Relaxed surfaces of Au3InBi2 (Cmcm)

Miller indices refer to the conventional cell with roughly a = 13.8 Å, b = 7.9 Å, c = 5.6 Å. A slab's termination, or an adsorbate's site, needn't be the most stable one. Unless it was free, the lattice is the bulk crystal's, which may come from another functional.

A (100) slab with C added as an adsorbate (12 Au, 8 Bi, 1 C and 4 In atoms), relaxed in RPBE with the first 16 atoms held:
25
Lattice="5.6826 0 0 0 7.9325 0 0 0 26.1667" pbc="T T F"
Bi 4.262 1.449 6.003
Bi 1.421 6.484 6.003
Au 0 3.966 6.373
Au 2.841 3.966 6.373
Au 0 0 8.213
Au 2.841 0 8.213
In 1.421 2.535 8.457
In 4.262 5.398 8.457
Au 0 3.966 10.58
Au 2.841 3.966 10.58
Bi 4.262 1.22 10.654
Bi 1.421 6.712 10.654
Bi 1.421 2.746 13.013
Bi 4.262 5.186 13.013
Au 0 0 13.086
Au 2.841 0 13.086
In 1.42 6.497 15.176
In 4.261 1.323 15.29
Au 2.843 3.94 15.457
Au 5.68 3.941 15.457
Au 2.911 7.695 17.483
Au 5.609 7.695 17.483
Bi 4.261 5.083 17.842
C 1.419 1.045 17.897
Bi 1.419 3.235 18.062

A (100) slab (12 Au, 8 Bi and 4 In atoms), relaxed in RPBE with the first 16 atoms held:
24
Lattice="5.6826 0 0 0 7.9325 0 0 0 26.1667" pbc="T T F"
Bi 4.262 1.449 6.003
Bi 1.421 6.484 6.003
Au 0 3.966 6.373
Au 2.841 3.966 6.373
Au 0 0 8.213
Au 2.841 0 8.213
In 1.421 2.535 8.457
In 4.262 5.398 8.457
Au 0 3.966 10.58
Au 2.841 3.966 10.58
Bi 4.262 1.22 10.654
Bi 1.421 6.712 10.654
Bi 1.421 2.746 13.013
Bi 4.262 5.186 13.013
Au 0 0 13.086
Au 2.841 0 13.086
In 4.262 1.42 15.223
In 1.421 6.507 15.219
Au 0 3.963 15.467
Au 2.841 3.963 15.467
Au 0 7.925 17.315
Au 2.842 7.925 17.315
Bi 1.421 2.498 17.687
Bi 4.262 5.418 17.689

A (100) slab with N added as an adsorbate (12 Au, 8 Bi, 4 In and 1 N atoms), relaxed in RPBE with the first 16 atoms held:
25
Lattice="5.6826 0 0 0 7.9325 0 0 0 26.1667" pbc="T T F"
Bi 4.262 1.449 6.003
Bi 1.421 6.484 6.003
Au 0 3.966 6.373
Au 2.841 3.966 6.373
Au 0 0 8.213
Au 2.841 0 8.213
In 1.421 2.535 8.457
In 4.262 5.398 8.457
Au 0 3.966 10.58
Au 2.841 3.966 10.58
Bi 4.262 1.22 10.654
Bi 1.421 6.712 10.654
Bi 1.421 2.746 13.013
Bi 4.262 5.186 13.013
Au 0 0 13.086
Au 2.841 0 13.086
In 4.262 1.333 15.242
In 1.421 6.509 15.182
Au 2.847 3.947 15.435
Au 5.676 3.947 15.435
Au 2.91 7.743 17.485
Au 5.61 7.741 17.485
Bi 4.26 5.161 17.794
Bi 1.42 3.221 17.961
N 1.417 1.07 18.143

A (100) slab with N added as an adsorbate (12 Au, 8 Bi, 4 In and 1 N atoms), relaxed in RPBE with the first 16 atoms held:
25
Lattice="5.6826 0 0 0 7.9325 0 0 0 26.1667" pbc="T T F"
Bi 4.262 1.449 6.003
Bi 1.421 6.484 6.003
Au 0 3.966 6.373
Au 2.841 3.966 6.373
Au 0 0 8.213
Au 2.841 0 8.213
In 1.421 2.535 8.457
In 4.262 5.398 8.457
Au 0 3.966 10.58
Au 2.841 3.966 10.58
Bi 4.262 1.22 10.654
Bi 1.421 6.712 10.654
Bi 1.421 2.746 13.013
Bi 4.262 5.186 13.013
Au 0 0 13.086
Au 2.841 0 13.086
In 4.262 1.397 15.218
In 1.421 6.536 15.218
Au 0 3.966 15.418
Au 2.841 3.966 15.475
Au 0 0 17.343
Au 2.841 0 17.308
Bi 1.283 2.762 17.884
Bi 4.399 5.171 17.884
N 0 3.966 19.078

A (100) slab with H added as an adsorbate (12 Au, 8 Bi, 1 H and 4 In atoms), relaxed in RPBE with the first 16 atoms held:
25
Lattice="5.6826 0 0 0 7.9325 0 0 0 26.1667" pbc="T T F"
Bi 4.262 1.449 6.003
Bi 1.421 6.484 6.003
Au 0 3.966 6.373
Au 2.841 3.966 6.373
Au 0 0 8.213
Au 2.841 0 8.213
In 1.421 2.535 8.457
In 4.262 5.398 8.457
Au 0 3.966 10.58
Au 2.841 3.966 10.58
Bi 4.262 1.22 10.654
Bi 1.421 6.712 10.654
Bi 1.421 2.746 13.013
Bi 4.262 5.186 13.013
Au 0 0 13.086
Au 2.841 0 13.086
In 4.164 1.45 15.176
In 1.223 6.536 15.287
Au 2.833 4.122 15.386
Au -0.001 3.863 15.579
Au 2.672 0.041 17.298
Au 5.505 0.043 17.462
Bi 4.137 5.486 17.681
Bi 1.394 2.59 17.842
H 5.376 1.537 18.413

A (100) slab with S added as an adsorbate (12 Au, 8 Bi, 4 In and 1 S atoms), relaxed in RPBE with the first 16 atoms held:
25
Lattice="5.6826 0 0 0 7.9325 0 0 0 26.1667" pbc="T T F"
Bi 4.262 1.449 6.003
Bi 1.421 6.484 6.003
Au 0 3.966 6.373
Au 2.841 3.966 6.373
Au 0 0 8.213
Au 2.841 0 8.213
In 1.421 2.535 8.457
In 4.262 5.398 8.457
Au 0 3.966 10.58
Au 2.841 3.966 10.58
Bi 4.262 1.22 10.654
Bi 1.421 6.712 10.654
Bi 1.421 2.746 13.013
Bi 4.262 5.186 13.013
Au 0 0 13.086
Au 2.841 0 13.086
In 4.261 1.392 15.224
In 1.422 6.543 15.226
Au 0.002 3.966 15.426
Au 2.843 3.967 15.418
Au 0.001 0.003 17.362
Au 2.843 0.001 17.356
Bi 1.315 2.646 17.754
Bi 4.373 5.291 17.754
S 0.007 3.973 19.572

A (100) slab with S added as an adsorbate (12 Au, 8 Bi, 4 In and 1 S atoms), relaxed in RPBE with the first 16 atoms held:
25
Lattice="5.6826 0 0 0 7.9325 0 0 0 26.1667" pbc="T T F"
Bi 4.262 1.449 6.003
Bi 1.421 6.484 6.003
Au 0 3.966 6.373
Au 2.841 3.966 6.373
Au 0 0 8.213
Au 2.841 0 8.213
In 1.421 2.535 8.457
In 4.262 5.398 8.457
Au 0 3.966 10.58
Au 2.841 3.966 10.58
Bi 4.262 1.22 10.654
Bi 1.421 6.712 10.654
Bi 1.421 2.746 13.013
Bi 4.262 5.186 13.013
Au 0 0 13.086
Au 2.841 0 13.086
In 4.261 1.328 15.245
In 1.421 6.566 15.245
Au 2.845 3.939 15.415
Au 5.677 3.937 15.415
Au 2.879 7.824 17.477
Au 5.643 7.82 17.476
Bi 4.259 5.287 17.74
Bi 1.417 3.719 18.028
S 1.419 1.237 18.901

A (100) slab with S added as an adsorbate (12 Au, 8 Bi, 4 In and 1 S atoms), relaxed in RPBE with the first 16 atoms held:
25
Lattice="5.6826 0 0 0 7.9325 0 0 0 26.1667" pbc="T T F"
Bi 4.262 1.449 6.003
Bi 1.421 6.484 6.003
Au 0 3.966 6.373
Au 2.841 3.966 6.373
Au 0 0 8.213
Au 2.841 0 8.213
In 1.421 2.535 8.457
In 4.262 5.398 8.457
Au 0 3.966 10.58
Au 2.841 3.966 10.58
Bi 4.262 1.22 10.654
Bi 1.421 6.712 10.654
Bi 1.421 2.746 13.013
Bi 4.262 5.186 13.013
Au 0 0 13.086
Au 2.841 0 13.086
In 1.421 6.527 15.188
In 4.262 1.359 15.285
Au 2.867 3.985 15.45
Au 5.657 3.985 15.45
Au 0.003 7.812 17.342
Au 2.838 7.812 17.342
Bi 1.421 2.746 17.662
Bi 4.262 5.256 17.999
S 1.421 5.027 19.037
